Relaxed point defects in Cs2Ga3As5O18 (C2/c)

Each is one defect in a periodic cell, named by the atoms that it adds and removes. Nearby atoms may have rearranged, and its site needn't be the most stable one. Unless it was free, the lattice is the bulk crystal's, which may come from another functional.

Ga in place of one Cs atom (As20Cs7Ga13O72, charge +2), loosely relaxed in r2SCAN+rVV10:
112
Lattice="0 10.0382 0 -0.9093 0 12.4108 13.5409 2.5096 -0.0426" pbc="T T T"
O 12.506 4.057 -0.03
O 12.551 9.09 0.05
O 8.329 5.117 0.471
O 8.366 10.04 0.539
O 1.672 0.754 0.625
O 1.719 5.771 0.671
As 1.763 7.426 0.937
As 1.786 2.381 0.991
O 3.288 2.977 1.413
O 3.244 8.039 1.377
Ga 5.111 7.96 1.442
O 5.58 9.773 1.38
Ga 5.197 2.856 1.466
O 5.615 4.703 1.491
O 6.956 2.052 1.627
As 7.119 5.477 1.612
O 6.826 7.144 1.631
As 7.131 10.404 1.635
O 12.814 12.071 1.602
O 12.837 7.071 1.654
Cs 9.972 2.865 1.778
Cs 9.978 7.794 1.776
O 0.927 7.506 2.506
O 0.948 2.506 2.566
As 13.319 11.214 2.929
O 7.956 5.065 3.031
As 13.275 6.161 2.965
O 7.803 9.755 3.068
O 4.925 2.523 3.324
O 11.859 5.259 3.394
O 4.733 7.656 3.364
O 11.95 10.233 3.387
Cs 3.063 5.221 3.887
O 0.298 4.486 4.33
O 0.354 9.535 4.277
As 5.942 2.907 4.594
O 7.508 2.272 4.69
As 5.589 8.167 4.685
Ga 7.744 5.527 4.825
O 5.806 9.905 4.775
Ga 7.92 10.489 4.762
O 9.781 10.504 4.775
O 6.024 4.554 4.905
O 9.693 5.556 4.879
O 7.035 7.358 4.952
As 11.336 9.951 5.032
As 11.243 4.962 5.057
O 11.444 3.306 5.231
O 11.498 8.308 5.316
O 4.928 2.191 5.84
O 0.694 1.495 5.85
O 0.685 6.498 6.001
O 4.375 8.317 6.005
Ga -0.404 9.968 6.016
Ga -0.375 4.904 6.113
Ga 4.411 10.362 6.056
O 12.099 5.816 6.228
O 12.096 10.873 6.209
O 7.926 10.072 6.588
O 7.936 5.279 6.665
O 1.456 3.961 6.84
O 1.277 9.126 6.832
As 1.498 2.308 7.056
O 3.081 1.545 7.231
As 1.329 7.494 7.189
O 5.194 5.491 7.574
O 2.815 6.878 7.662
Ga 4.65 7.268 7.739
O 6.486 7.976 7.676
O 5.356 10.457 7.719
Ga 4.922 2.348 7.792
O 12.408 2.9 7.763
O 6.579 3.182 7.756
As 6.765 4.879 7.81
As 6.891 9.595 7.834
O 12.536 7.732 7.901
Cs 9.561 2.317 8.068
Cs 9.652 7.268 8.077
O 0.842 2.088 8.712
O 0.454 7.438 8.751
As -0.611 1.199 9.151
O 7.598 5.335 9.2
As 12.858 8.73 9.187
O 7.757 10.023 9.194
O 4.44 2.618 9.519
O 4.52 7.785 9.511
O 11.601 4.753 9.559
O 11.398 9.586 9.598
O -0.165 0.318 10.474
Cs 2.664 4.804 10.638
O -0.113 5.445 10.572
Cs 2.67 9.864 10.717
As 5.407 2.204 10.886
O 6.912 2.965 10.942
O 5.568 5.535 10.895
As 5.339 7.213 10.887
O 5.707 10.579 10.865
O 9.286 4.527 11.003
Ga 7.36 4.799 11.009
O 6.881 7.894 11.07
Ga 7.396 9.694 11.08
As 10.874 5.006 11.206
O 9.269 9.45 11.208
As 10.848 9.972 11.28
O 11.072 6.654 11.433
O 11.038 11.631 11.401
O 4.215 2.545 12.027
O 4.129 7.556 12.013
O 0.174 8.344 12.12
O 0.198 3.33 12.189
Ga -0.856 4.949 12.335
Ga -0.887 9.966 12.275

Ga in place of one Cs atom (As20Cs7Ga13O72, charge +1, atomic moments summing to 0.7 μB), loosely relaxed in r2SCAN+rVV10:
112
Lattice="0 10.0382 0 -0.9093 0 12.4108 13.5409 2.5096 -0.0426" pbc="T T T"
O 12.517 4.123 0.037
O 12.488 9.135 0.038
O 8.389 4.999 0.478
O 8.389 10.03 0.481
O 1.705 0.834 0.637
O 1.672 5.829 0.686
As 1.797 2.467 0.984
As 1.789 7.474 0.982
Ga 5.201 2.868 1.447
O 3.29 3.093 1.384
Ga 5.2 7.904 1.41
O 3.303 8.023 1.379
O 5.636 9.725 1.421
O 5.644 4.701 1.471
O 6.95 7.09 1.506
O 6.965 2.046 1.569
As 7.178 5.416 1.593
As 7.174 10.404 1.604
O 12.811 7.132 1.656
O 12.881 12.184 1.684
Cs 9.989 2.795 1.83
Cs 9.956 7.782 1.757
O 0.967 2.6 2.565
O 0.968 7.587 2.563
O 7.982 4.954 3.013
As 13.276 6.232 2.967
As -0.174 8.79 3.044
O 7.939 9.819 3.012
O 4.922 2.466 3.276
O 4.938 7.446 3.258
O 11.892 5.284 3.405
O 11.963 10.352 3.426
Cs 3.06 5.252 4.022
O 0.276 4.565 4.332
O 0.417 9.597 4.358
As 5.905 2.862 4.576
As 5.735 7.906 4.646
O 7.461 2.205 4.657
Ga 7.796 5.401 4.819
O 5.912 9.644 4.771
Ga 7.879 10.42 4.765
O 6.021 4.512 4.874
O 9.715 5.536 4.866
O 7.271 7.243 4.85
O 9.762 10.56 4.854
As 11.276 4.991 5.068
As 11.331 10.034 5.062
O 11.501 3.341 5.263
O 11.494 8.382 5.288
Ga 4.282 10.29 5.696
O 4.873 2.135 5.772
O 4.529 7.707 5.846
O 0.663 1.62 5.98
O 0.657 6.617 5.989
Ga -0.414 5.005 6.121
Ga -0.355 10.035 6.096
O 12.058 5.903 6.241
O 12.099 10.942 6.246
O 7.89 10.073 6.601
O 7.957 5.091 6.664
O 1.265 4.175 6.896
O 1.294 9.195 6.919
As 1.394 2.532 7.169
As 1.355 7.546 7.201
O 2.959 1.958 7.428
O 5.213 5.329 7.632
O 5.192 10.346 7.564
Ga 4.829 2.238 7.74
O 6.55 2.997 7.706
O 2.828 6.914 7.677
Ga 4.722 7.129 7.675
O 6.515 7.943 7.66
O 12.413 2.925 7.833
As 6.776 4.683 7.804
As 6.767 9.6 7.777
O 12.405 7.887 7.876
Cs 9.568 2.239 8.034
Cs 9.559 7.25 8.083
O 0.674 2.314 8.804
O 0.494 7.453 8.778
As -0.66 1.268 9.215
O 7.616 5.132 9.193
As 12.832 8.809 9.185
O 7.561 10.122 9.157
O 4.499 2.588 9.514
O 4.561 7.645 9.464
O 11.517 4.765 9.608
O 11.431 9.747 9.61
O -0.178 0.386 10.528
Cs 2.656 4.799 10.595
O -0.167 5.47 10.553
Cs 2.649 9.778 10.574
As 5.384 2.149 10.9
O 5.615 5.489 10.944
As 5.388 7.164 10.862
O 5.611 10.512 10.936
O 6.916 2.859 10.996
Ga 7.369 4.69 11.025
O 6.924 7.872 11.005
Ga 7.348 9.7 11.029
O 9.285 4.491 11.059
O 9.248 9.541 11.056
As 10.846 5.031 11.263
As 10.815 10.056 11.275
O 11.018 6.686 11.469
O 11.018 11.704 11.494
O 4.181 2.538 12.019
O 4.177 7.562 11.975
O 0.17 3.395 12.185
O 0.175 8.406 12.186
Ga -0.889 5.01 12.331
Ga -0.872 10.033 12.335
